Relaxed crystal structures

RaSeO4 (I41/a), relaxed in r2SCAN:
{"group": "I4_1/a", "origin": 2, "cell": {"a": 5.467, "c": 13.537}, "sites": [["Se", "4a", 0, 0.25, 0.125], ["Ra", "4b", 0, 0.25, 0.625], ["O", "16f", 0.0583, 0.0067, 0.1926]]}

HgSO4 (Pmn21), relaxed in PBEsol:
{"group": "Pmn2_1", "cell": {"a": 6.564, "b": 4.821, "c": 4.871}, "sites": [["Hg", "2a", 0, 0.3196, 0.446], ["S", "2a", 0, 0.8202, -0.0641], ["O", "2a", 0, 0.7855, 0.238], ["O", "2a", 0, 0.1228, 0.8778], ["O", "4b", 0.1793, 0.6797, 0.803]]}

RaSeO4 (I41/a), relaxed in PBEsol:
{"group": "I4_1/a", "origin": 2, "cell": {"a": 5.45, "c": 13.385}, "sites": [["Se", "4a", 0, 0.25, 0.125], ["Ra", "4b", 0, 0.25, 0.625], ["O", "16f", 0.0694, 0.0069, 0.1938]]}
